Relaxed structures from a DFT study of atomic H adsorbed on bare Ru(10-10)

They can include metastable forms and reference structures, such as a clean host or a free molecule. Learned potentials proposed many of the starting structures, and made any amorphous part.

A slab (HRu64), relaxed in rev-vdW-DF2 with the first 32 atoms held:
65
Lattice="10.8452 0 0 -5.4226 8.5487 0 0 0 25.1325" pbc="T T F"
Ru 0 1.069 5.027
Ru 2.711 1.069 5.027
Ru 5.423 1.069 5.027
Ru 8.134 1.069 5.027
Ru -2.711 5.343 5.027
Ru 0 5.343 5.027
Ru 2.711 5.343 5.027
Ru 5.423 5.343 5.027
Ru -1.356 3.206 5.81
Ru 1.356 3.206 5.81
Ru 4.066 3.206 5.81
Ru 6.779 3.206 5.81
Ru -4.066 7.48 5.81
Ru -1.356 7.48 5.81
Ru 1.356 7.48 5.81
Ru 4.066 7.48 5.81
Ru 1.356 1.069 7.375
Ru 4.066 1.069 7.375
Ru 6.779 1.069 7.375
Ru 9.49 1.069 7.375
Ru -1.356 5.343 7.375
Ru 1.356 5.343 7.375
Ru 4.066 5.343 7.375
Ru 6.779 5.343 7.375
Ru 0 3.206 8.157
Ru 2.711 3.206 8.157
Ru 5.423 3.206 8.157
Ru 8.134 3.206 8.157
Ru -2.711 7.48 8.157
Ru 0 7.48 8.157
Ru 2.711 7.48 8.157
Ru 5.423 7.48 8.157
Ru 0 1.067 9.749
Ru 8.134 1.067 9.749
Ru -2.711 5.342 9.748
Ru -0.001 5.342 9.748
Ru 2.711 5.347 9.747
Ru 5.423 5.348 9.747
Ru 2.709 1.068 9.751
Ru 5.425 1.068 9.751
Ru -1.355 3.202 10.523
Ru 1.357 3.206 10.522
Ru 4.067 3.209 10.52
Ru 6.777 3.206 10.522
Ru -4.058 7.479 10.512
Ru -1.356 7.48 10.521
Ru 1.347 7.479 10.511
Ru 4.066 7.482 10.532
Ru 1.359 1.066 12.075
Ru 4.067 1.07 12.075
Ru 6.775 1.066 12.075
Ru 9.49 1.082 12.085
Ru -1.356 5.344 12.073
Ru 4.066 5.339 12.073
Ru 1.352 5.35 12.07
Ru 6.782 5.351 12.07
Ru 2.711 3.206 12.748
Ru 5.423 3.206 12.748
Ru 0.008 3.211 12.752
Ru 8.126 3.209 12.751
Ru -2.706 7.486 12.753
Ru -0.005 7.486 12.753
Ru 2.718 7.457 12.777
Ru 5.416 7.455 12.777
H 4.066 8.385 13.681

A slab (HRu64), relaxed in vdW-DF2 with the first 32 atoms held:
65
Lattice="11.1785 0 0 -5.5893 8.8114 0 0 0 25.905" pbc="T T F"
Ru 0 1.101 5.181
Ru 2.795 1.101 5.181
Ru 5.589 1.101 5.181
Ru 8.384 1.101 5.181
Ru -2.795 5.507 5.181
Ru 0 5.507 5.181
Ru 2.795 5.507 5.181
Ru 5.589 5.507 5.181
Ru -1.398 3.304 5.988
Ru 1.398 3.304 5.988
Ru 4.191 3.304 5.988
Ru 6.987 3.304 5.988
Ru -4.191 7.71 5.988
Ru -1.398 7.71 5.988
Ru 1.398 7.71 5.988
Ru 4.191 7.71 5.988
Ru 1.398 1.101 7.602
Ru 4.191 1.101 7.602
Ru 6.987 1.101 7.602
Ru 9.782 1.101 7.602
Ru -1.398 5.507 7.602
Ru 1.398 5.507 7.602
Ru 4.191 5.507 7.602
Ru 6.987 5.507 7.602
Ru 0 3.304 8.408
Ru 2.795 3.304 8.408
Ru 5.589 3.304 8.408
Ru 8.384 3.304 8.408
Ru -2.795 7.71 8.408
Ru 0 7.71 8.408
Ru 2.795 7.71 8.408
Ru 5.589 7.71 8.408
Ru 0.001 1.093 10.051
Ru 2.795 1.104 10.05
Ru 5.589 1.104 10.05
Ru 8.383 1.093 10.051
Ru -2.795 5.505 10.05
Ru -0.001 5.505 10.05
Ru 2.793 5.514 10.051
Ru 5.591 5.515 10.051
Ru -1.397 3.304 10.84
Ru 1.397 3.304 10.847
Ru 4.193 3.305 10.841
Ru 6.987 3.304 10.847
Ru -4.173 7.71 10.823
Ru -1.398 7.71 10.847
Ru 1.379 7.71 10.822
Ru 4.191 7.709 10.867
Ru 9.782 1.119 12.449
Ru 1.394 1.086 12.455
Ru 4.192 1.103 12.456
Ru 6.99 1.086 12.455
Ru -1.398 5.506 12.456
Ru 1.4 5.523 12.454
Ru 4.191 5.491 12.45
Ru 6.983 5.524 12.454
Ru 0.004 3.308 13.139
Ru 2.79 3.303 13.138
Ru 5.594 3.303 13.138
Ru 8.38 3.305 13.138
Ru -2.786 7.71 13.148
Ru -0.009 7.71 13.148
Ru 2.824 7.712 13.189
Ru 5.56 7.711 13.189
H 4.191 7.709 14.419

A slab (HRu64), relaxed in RPBE with the first 32 atoms held:
65
Lattice="10.939 0 0 -5.4695 8.6226 0 0 0 25.35" pbc="T T F"
Ru 0 1.078 5.07
Ru 2.735 1.078 5.07
Ru 5.47 1.078 5.07
Ru 8.204 1.078 5.07
Ru -2.735 5.389 5.07
Ru 0 5.389 5.07
Ru 2.735 5.389 5.07
Ru 5.47 5.389 5.07
Ru -1.368 3.234 5.86
Ru 1.368 3.234 5.86
Ru 4.102 3.234 5.86
Ru 6.837 3.234 5.86
Ru -4.102 7.545 5.86
Ru -1.368 7.545 5.86
Ru 1.368 7.545 5.86
Ru 4.102 7.545 5.86
Ru 1.368 1.078 7.439
Ru 4.102 1.078 7.439
Ru 6.837 1.078 7.439
Ru 9.572 1.078 7.439
Ru -1.368 5.389 7.439
Ru 1.368 5.389 7.439
Ru 4.102 5.389 7.439
Ru 6.837 5.389 7.439
Ru 0 3.234 8.228
Ru 2.735 3.234 8.228
Ru 5.47 3.234 8.228
Ru 8.204 3.234 8.228
Ru -2.735 7.545 8.228
Ru 0 7.545 8.228
Ru 2.735 7.545 8.228
Ru 5.47 7.545 8.228
Ru 0 1.076 9.835
Ru 2.732 1.077 9.837
Ru 5.473 1.077 9.837
Ru 8.204 1.076 9.835
Ru -2.735 5.388 9.834
Ru -0.001 5.388 9.834
Ru 2.734 5.394 9.833
Ru 5.47 5.395 9.833
Ru -1.367 3.228 10.617
Ru 1.368 3.234 10.616
Ru 4.103 3.237 10.613
Ru 6.836 3.234 10.616
Ru -4.093 7.544 10.604
Ru -1.368 7.545 10.614
Ru 1.358 7.544 10.603
Ru 4.102 7.547 10.625
Ru 1.371 1.075 12.18
Ru 4.103 1.08 12.18
Ru 6.833 1.075 12.18
Ru 9.572 1.091 12.193
Ru -1.368 5.391 12.178
Ru 1.364 5.398 12.175
Ru 4.102 5.386 12.178
Ru 6.841 5.399 12.175
Ru 0.009 3.239 12.856
Ru 2.734 3.234 12.853
Ru 5.47 3.234 12.853
Ru 8.196 3.237 12.855
Ru 2.745 7.521 12.884
Ru 5.459 7.52 12.884
Ru -2.729 7.551 12.859
Ru -0.006 7.551 12.859
H 4.102 8.44 13.786
